Relaxed structures from a DFT study of an N vacancy near the interface of Si3N4 on the polar faces of GaN

They can include metastable forms and reference structures, such as a clean host or a free molecule. Learned potentials proposed many of the starting structures, and made any amorphous part.

A periodic cell (Ga150H42N291Si100, charge +1), relaxed in HSE06:
583
Lattice="11.0371 11.4701 0 -11.9201 11.4701 0 -0.2932 -0.2245 23.9293" pbc="T T T"
H -4.236 10.304 0.024
H 7.243 10.3 0.022
N -1.759 12.701 0.445
N 9.719 12.703 0.446
N 0.028 6.629 0.545
N -0.412 18.1 0.538
N -2.293 4.407 0.689
N -2.736 15.875 0.683
N 0.76 3.569 0.839
N 2.164 8.856 0.848
N -0.941 9.634 0.799
N -7.174 11.088 0.775
N 4.303 11.088 0.775
N -4.926 13.436 0.819
N 6.553 13.436 0.821
N -8.081 14.185 0.837
N 3.398 14.185 0.836
N 0.321 15.037 0.832
N -5.79 16.453 0.761
N 5.69 16.452 0.76
N 1.725 20.328 0.837
N -1.382 21.106 0.789
N 3.052 5.78 0.914
N -3.17 7.359 0.938
N -6.212 8.079 0.9
N 5.265 8.079 0.901
N -10.234 11.903 0.865
N 1.244 11.904 0.864
N 2.613 17.247 0.885
N -3.615 18.828 0.928
N -4.062 10.403 1.012
N 7.416 10.402 1.01
Ga -3.18 13.972 1.249
Ga 8.299 13.967 1.248
Ga -1.342 7.837 1.35
Ga -2.25 10.976 1.316
Ga 9.23 10.971 1.316
Ga -1.785 19.309 1.348
Ga 0.401 1.679 1.357
Ga -0.527 4.878 1.413
Ga 4.76 6.263 1.416
Ga 1.773 7.03 1.366
Ga 0.84 10.187 1.393
Ga -5.392 11.742 1.448
Ga 6.087 11.74 1.447
Ga 2.936 12.374 1.45
Ga -0.039 13.155 1.358
Ga -6.228 14.645 1.406
Ga 5.247 14.645 1.405
Ga -0.968 16.347 1.411
Ga 4.31 17.732 1.414
Ga 1.337 18.5 1.364
Ga 0.398 21.651 1.393
Ga 2.582 4.076 1.465
Ga -3.637 5.561 1.452
Ga -7.563 9.338 1.492
Ga 3.919 9.34 1.493
Ga -8.542 12.371 1.451
Ga 2.139 15.553 1.463
Ga -4.073 17.032 1.454
Ga -4.482 8.618 1.561
Ga 7.002 8.615 1.561
N 0.353 1.744 3.34
N -1.369 7.841 3.336
N -2.259 10.936 3.301
N 9.218 10.938 3.299
N -0.088 13.214 3.338
N -3.122 13.975 3.271
N 8.357 13.977 3.272
N -0.954 16.304 3.335
N -1.815 19.317 3.312
N 2.57 3.997 3.411
N -0.51 4.84 3.356
N -3.605 5.549 3.378
N 4.816 6.317 3.391
N 1.68 7.087 3.383
N -7.569 9.364 3.413
N 3.907 9.363 3.416
N 0.813 10.124 3.369
N -5.387 11.664 3.403
N 6.09 11.664 3.402
N -8.444 12.417 3.404
N 3.034 12.418 3.404
N -6.267 14.732 3.369
N 5.211 14.732 3.368
N 2.127 15.47 3.407
N -4.046 17.02 3.377
N 4.374 17.787 3.386
N 1.248 18.561 3.352
N 0.372 21.593 3.367
N -4.475 8.612 3.468
N 7.002 8.612 3.466
Ga 0.807 3.503 3.991
Ga -2.277 4.265 3.973
Ga 3.03 5.798 3.968
Ga -0.055 6.6 4.02
Ga -3.137 7.33 4.011
Ga 2.122 8.871 4.018
Ga -0.948 9.655 3.972
Ga -4.025 10.429 4.006
Ga 7.456 10.427 4.007
Ga -10.237 11.919 3.981
Ga 1.241 11.928 3.981
Ga -1.829 12.71 3.99
Ga 9.649 12.704 3.99
Ga -4.907 13.466 3.953
Ga 6.568 13.466 3.95
Ga -8.015 14.199 4.026
Ga 3.457 14.205 4.026
Ga 0.359 14.982 3.996
Ga -2.708 15.738 3.979
Ga -5.814 16.498 4.019
Ga 5.655 16.498 4.017
Ga 2.58 17.277 3.976
Ga -0.495 18.071 4.015
Ga -3.568 18.804 4.016
Ga 1.679 20.33 4.021
Ga -1.391 21.115 3.976
Ga -6.253 8.083 4.056
Ga 5.231 8.084 4.057
Ga -7.135 11.155 4.056
Ga 4.344 11.16 4.054
N -2.258 4.287 5.929
N 3.007 5.802 5.942
N -0.943 9.634 5.935
N -4.912 13.454 5.928
N 6.567 13.46 5.927
N -2.707 15.742 5.932
N 2.58 17.275 5.944
N -1.393 21.117 5.936
N -1.386 1.225 5.955
N 0.809 3.525 5.95
N -5.362 5.032 5.96
N -3.121 7.333 5.955
N -6.247 8.092 5.991
N 5.223 8.094 5.992
N -9.347 8.875 5.97
N 2.118 8.868 5.97
N -4.021 10.41 5.959
N 7.453 10.414 5.959
N -7.134 11.157 5.999
N 4.339 11.157 5.999
N -10.233 11.932 5.958
N 1.245 11.924 5.958
N -1.826 12.687 5.956
N -8.019 14.212 5.977
N 3.46 14.212 5.977
N 0.366 14.98 5.952
N -5.81 16.501 5.961
N -0.509 18.052 5.962
N -3.579 18.812 5.958
Ga 0.377 1.722 6.625
Ga -2.719 2.483 6.587
Ga 2.583 4.015 6.604
Ga -0.51 4.75 6.598
Ga -3.604 5.548 6.57
Ga 4.792 6.3 6.601
Ga 1.757 7.096 6.603
Ga -1.4 7.899 6.607
Ga -4.48 8.629 6.58
Ga 7.006 8.624 6.578
Ga -7.584 9.369 6.613
Ga 3.903 9.373 6.616
Ga -10.67 10.149 6.618
Ga 0.809 10.16 6.626
Ga -2.269 10.915 6.615
Ga 9.215 10.908 6.611
Ga -5.361 11.678 6.599
Ga 6.118 11.678 6.598
Ga -8.472 12.431 6.621
Ga 3.004 12.437 6.622
Ga -0.061 13.204 6.622
Ga -3.157 13.961 6.584
Ga -6.244 14.709 6.592
Ga 5.229 14.712 6.591
Ga 2.133 15.494 6.598
Ga -0.942 16.258 6.591
Ga -4.036 17.021 6.564
Ga 4.338 17.767 6.599
Ga 1.269 18.554 6.593
Ga -1.818 19.346 6.601
N -2.719 2.498 8.535
N -0.487 4.801 8.525
N -3.601 5.562 8.5
N -6.691 6.286 8.545
N 4.783 6.287 8.544
N 1.706 7.082 8.521
N -1.364 7.893 8.534
N -4.479 8.624 8.52
N 6.994 8.626 8.52
N -3.162 13.964 8.536
N -6.254 14.705 8.541
N 5.225 14.705 8.541
N -0.93 16.259 8.541
N -4.043 17.033 8.5
N 1.274 18.557 8.534
N 0.387 1.731 8.592
N 2.577 4.017 8.555
N -7.586 9.354 8.551
N 3.888 9.352 8.55
N -10.664 10.147 8.588
N 0.815 10.146 8.589
N -2.263 10.903 8.57
N 9.213 10.909 8.57
N -5.371 11.662 8.559
N 6.106 11.663 8.559
N -8.474 12.434 8.575
N 3.004 12.434 8.575
N -0.054 13.196 8.593
N 2.135 15.488 8.556
N -1.813 19.373 8.55
Ga -2.283 4.298 9.131
Ga -0.056 6.599 9.149
Ga -3.152 7.348 9.123
Ga -6.247 8.079 9.143
Ga 5.235 8.08 9.144
Ga -2.715 15.769 9.128
Ga -0.497 18.069 9.139
Ga -3.586 18.822 9.122
Ga -1.394 1.224 9.196
Ga 0.841 3.509 9.243
Ga -5.358 5.013 9.161
Ga 3.018 5.79 9.203
Ga -9.346 8.857 9.221
Ga 2.133 8.866 9.225
Ga -4.037 10.396 9.193
Ga 7.442 10.395 9.191
Ga -7.159 11.137 9.178
Ga 4.319 11.141 9.179
Ga -1.834 12.698 9.195
Ga -4.927 13.447 9.189
Ga 6.548 13.447 9.189
Ga -8.019 14.214 9.218
Ga 3.454 14.22 9.216
Ga 0.391 14.985 9.24
Ga -5.791 16.483 9.159
Ga 2.569 17.269 9.2
Ga -0.93 9.685 9.291
Ga -10.213 11.908 9.28
Ga 1.265 11.916 9.283
Ga -1.375 21.146 9.285
N -2.275 4.338 11.048
N -3.13 7.374 11.032
N -3.577 18.843 11.035
N -1.416 1.241 11.133
N -5.335 4.98 11.108
N 3.003 5.802 11.142
N -0.06 6.631 11.058
N -6.231 8.041 11.077
N 5.245 8.041 11.077
N -7.198 11.087 11.113
N 4.28 11.087 11.113
N -1.857 12.709 11.133
N -2.721 15.807 11.051
N -5.78 16.45 11.108
N 2.564 17.27 11.145
N -0.502 18.102 11.058
N 0.829 3.529 11.229
N -9.333 8.83 11.177
N 2.144 8.827 11.175
N -4.049 10.391 11.159
N 7.428 10.391 11.159
N -4.927 13.429 11.155
N 6.553 13.43 11.154
N -8.024 14.224 11.17
N 3.455 14.224 11.169
N 0.388 14.996 11.234
N -0.926 9.736 11.313
N -10.205 11.894 11.255
N 1.274 11.891 11.257
N -1.368 21.209 11.317
Ga -2.704 2.56 11.699
Ga -0.517 4.863 11.66
Ga -3.607 5.619 11.718
Ga -6.681 6.246 11.709
Ga 4.8 6.246 11.71
Ga -1.389 7.894 11.739
Ga -4.481 8.582 11.707
Ga 6.999 8.582 11.706
Ga -7.548 9.275 11.749
Ga -5.445 11.626 11.72
Ga 6.035 11.625 11.72
Ga -3.146 14.032 11.698
Ga -0.959 16.335 11.653
Ga -4.048 17.089 11.717
Ga -1.83 19.362 11.734
Ga 0.354 1.708 11.843
Ga 1.675 7.049 11.822
Ga 3.932 9.276 11.752
Ga -0.089 13.181 11.845
Ga -6.253 14.683 11.777
Ga 5.224 14.683 11.777
Ga 1.232 18.52 11.817
Ga 2.607 4.049 11.925
Ga -2.354 11.001 11.869
Ga 9.127 10.997 11.866
Ga -8.433 12.427 11.861
Ga 3.046 12.429 11.861
Ga 2.164 15.52 11.924
Ga -10.55 10.1 12.008
Ga 0.93 10.102 12.01
H 0.218 1.526 13.386
H -8.193 12.577 13.442
H 3.283 12.573 13.443
H -0.229 12.982 13.387
N -2.529 2.948 13.548
N -2.972 14.416 13.548
N -0.679 5.193 13.587
N -3.39 5.767 13.629
N -6.46 6.087 13.603
N 5.014 6.089 13.603
N -1.485 7.809 13.63
N -4.496 8.267 13.593
N 6.981 8.268 13.594
N -5.81 11.481 13.553
N 5.668 11.482 13.553
N -1.122 16.663 13.586
N -3.835 17.236 13.631
N -1.928 19.279 13.629
N 1.397 7.127 13.739
N -7.422 8.669 13.74
N 4.056 8.671 13.74
N 0.954 18.598 13.739
N 2.949 4.272 13.8
N 2.509 15.743 13.8
N -2.891 11.464 13.936
N 8.587 11.466 13.937
N -6.342 14.594 13.873
N 5.136 14.594 13.872
H -0.014 4.53 14.014
N -9.913 9.81 13.958
N 1.563 9.809 13.957
H -0.457 16 14.009
Si -2.321 4.567 14.08
H -7.215 9.601 14.126
H 4.264 9.603 14.127
H 6.105 14.849 14.09
H -5.373 14.85 14.091
Si -2.763 16.037 14.078
Si -3.08 7.407 14.153
Si -5.985 7.597 14.195
Si 5.494 7.598 14.195
Si -3.522 18.877 14.151
Si -0.221 6.83 14.268
Si -0.663 18.3 14.265
Si -7.368 16.108 14.362
Si 4.111 16.108 14.362
H 0.456 2.653 14.466
Si 2.381 8.333 14.483
H -2.152 10.971 14.487
H 9.325 10.972 14.487
H 0.019 14.12 14.466
Si 1.939 19.803 14.481
Si -4.515 11.177 14.624
Si 6.963 11.178 14.624
Si -6.304 12.805 14.591
Si 5.173 12.806 14.591
Si -3.075 13.184 14.714
Si 8.403 13.184 14.714
N 0.557 3.398 15.157
N 0.117 14.865 15.157
Si 2.178 3.907 15.274
Si -10.579 10.594 15.254
Si 0.899 10.593 15.254
N -4.653 12.841 15.289
N 6.825 12.842 15.288
Si 1.738 15.378 15.273
N -10.393 12.271 15.509
N 1.086 12.269 15.51
N -2.269 4.32 15.745
N -0.802 10.644 15.677
N -2.711 15.788 15.743
N -1.243 22.115 15.677
N -8.55 14.209 15.848
N 2.929 14.209 15.847
N -1.369 1.834 15.906
N -5.786 7.643 15.904
N 5.692 7.643 15.904
N -3.012 7.849 15.857
N -4.888 10.17 15.926
N 6.59 10.17 15.926
N -7.257 11.935 15.904
N 4.222 11.935 15.904
N -1.811 13.303 15.906
N -3.454 19.319 15.857
N -0.392 6.78 16.015
N -0.834 18.25 16.013
N -7.219 16.297 16.091
N 4.261 16.297 16.091
Si -0.859 3.457 16.174
N -8.673 8.038 16.169
N 2.805 8.037 16.169
Si -1.301 14.927 16.172
Si -0.093 0.801 16.282
Si -0.534 12.27 16.283
Si -8.894 12.647 16.28
Si 2.585 12.646 16.28
H -2.434 5.104 16.359
N 1.949 5.251 16.404
Si -4.442 8.583 16.438
Si 7.037 8.583 16.438
H -2.875 16.573 16.358
N 1.508 16.721 16.404
Si -1.674 7.577 16.899
Si -7.101 7.925 16.9
Si 4.377 7.925 16.901
N -10.189 10.022 16.893
N 1.289 10.02 16.892
Si -6.204 10.862 16.918
Si 5.275 10.863 16.918
Si -2.116 19.046 16.897
Si -7.387 14.806 16.986
Si 4.092 14.807 16.986
H -5.506 13.518 17.07
H 5.974 13.518 17.07
Si 3.443 5.39 17.206
Si 0.492 5.746 17.156
Si 3.002 16.86 17.205
Si 0.051 17.217 17.154
Si -0.363 10.192 17.297
Si -0.804 21.663 17.296
N -7.232 9.574 17.52
N 4.246 9.574 17.52
N -0.409 4.21 17.615
Si -8.966 9.16 17.596
Si 2.513 9.16 17.597
N -0.85 15.68 17.613
N -6.234 13.819 17.721
N 5.245 13.82 17.721
H -4.667 6.045 17.846
H -5.109 17.517 17.845
N -1.176 8.908 17.936
N -9.328 12.824 17.926
N 2.151 12.823 17.925
N -1.618 20.379 17.934
N -0.141 0.309 18.002
N -0.582 11.779 18.003
N -2.077 6.426 18.092
N 4.062 6.696 18.102
N -2.519 17.897 18.09
N 3.622 18.166 18.101
N 3.499 4 18.206
N -4.394 8.764 18.152
N 7.083 8.765 18.151
N -5.075 11.585 18.174
N 6.403 11.586 18.174
N 3.059 15.47 18.205
H -9.874 12.083 18.336
H 1.602 12.083 18.335
N 0.604 6.744 18.587
N 0.162 18.214 18.585
H -3.178 13.61 18.681
H 8.297 13.612 18.692
Si -3.547 5.988 18.8
Si -3.989 17.458 18.798
Si -4.109 10.357 18.877
Si 7.369 10.357 18.877
Si -9.243 14.195 18.941
Si 2.236 14.194 18.94
N -1.823 2.206 19.122
Si -1.413 3.887 19.053
N -2.265 13.675 19.12
Si -1.855 15.357 19.05
Si -6.017 12.743 19.153
Si 5.46 12.743 19.153
N -3.118 4.424 19.344
N -9.367 8.843 19.331
N 2.112 8.843 19.332
N -3.562 15.893 19.341
Si -1.11 0.68 19.418
Si -0.91 6.51 19.376
Si -1.551 12.151 19.418
Si -1.351 17.98 19.375
N -2.499 10.669 19.496
N 8.979 10.67 19.496
Si -1.368 9.294 19.636
Si -1.811 20.764 19.634
Si -4.975 8.121 19.716
Si 6.504 8.121 19.716
Si 4.278 6.274 19.822
Si 3.836 17.744 19.822
Si 1.605 7.263 19.934
Si 1.163 18.733 19.934
N 1.307 3.028 19.972
N -6.938 11.398 19.954
N 4.54 11.396 19.955
N 0.866 14.497 19.969
N -0.543 4.976 20.08
N -8.099 13.756 20.121
N 3.383 13.755 20.117
N -0.986 16.445 20.076
N -3.979 6.857 20.25
N -6.492 16.37 20.179
N 4.988 16.37 20.18
N -4.421 18.326 20.248
N 2.565 5.859 20.272
N -1.581 7.771 20.319
N -6.581 7.922 20.268
N 4.897 7.922 20.268
N -4.835 9.749 20.316
N 6.643 9.749 20.316
N 2.124 17.328 20.269
N -2.023 19.241 20.317
Si -4.366 4.042 20.439
N -5.52 13.946 20.365
N 5.961 13.946 20.365
Si -4.808 15.512 20.437
N -9.778 11.787 20.505
N 1.701 11.786 20.504
Si 1.131 4.656 20.613
N -0.023 9.886 20.584
Si -9.758 10.06 20.572
Si 1.721 10.06 20.572
Si 0.688 16.126 20.61
N -0.465 21.357 20.583
Si -6.693 9.736 20.799
Si 4.786 9.735 20.799
Si -8.144 12.195 20.8
Si 3.335 12.195 20.799
Si -7.021 14.829 20.757
Si 4.458 14.829 20.756
N -0.485 0.933 21.139
Si 1.134 1.598 21.054
H -0.381 10.698 21.101
N -0.926 12.402 21.137
Si 0.693 13.068 21.052
H -0.823 22.168 21.1
Si -2.787 7.371 21.468
H 0.151 8.22 21.499
Si -3.227 18.839 21.467
N 0.255 18.829 21.546
H -0.291 19.688 21.495
N 0.697 7.36 21.551
N -8.335 9.885 21.666
N 3.143 9.883 21.667
Si -4.213 10.087 21.914
Si 7.266 10.086 21.913
N -4.113 4.298 22.178
N -3.546 11.743 22.153
N 7.932 11.743 22.153
N -4.556 15.768 22.175
N 0.776 4.827 22.326
N -3.278 8.736 22.328
N 8.201 8.736 22.324
N 0.334 16.296 22.321
N -1.933 6.025 22.366
N -5.945 10.143 22.4
N 5.534 10.143 22.4
N -7.402 15.099 22.415
N 4.078 15.097 22.414
N -2.375 17.492 22.36
Si -1.669 1.253 22.501
N 1.675 2.298 22.542
N -1.356 3.03 22.529
H -4.351 12.289 22.477
H 7.128 12.288 22.477
N -7.845 12.404 22.476
N 3.634 12.404 22.475
Si -2.11 12.723 22.501
N 1.235 13.767 22.538
N -1.798 14.498 22.525
H -5.989 6.115 22.563
H 5.489 6.115 22.563
Si -0.168 6.231 22.636
Si -0.609 17.701 22.639
Si -2.508 4.393 22.838
Si -2.949 15.863 22.835
Si -6.133 16.188 22.936
Si 5.344 16.188 22.936
Si 0.379 3.349 23.042
Si -7.423 10.823 22.952
Si 4.056 10.823 22.952
Si -8.492 13.871 23.043
Si 2.986 13.872 23.042
Si -0.061 14.819 23.039
H -1.308 9.388 23.71
H 1.486 20.106 23.746
H -1.745 20.865 23.7
H -6.465 7.91 23.812
H 5.013 7.91 23.813
H 1.924 8.628 23.757
H -3.958 18.764 23.848
H -3.508 7.3 23.858
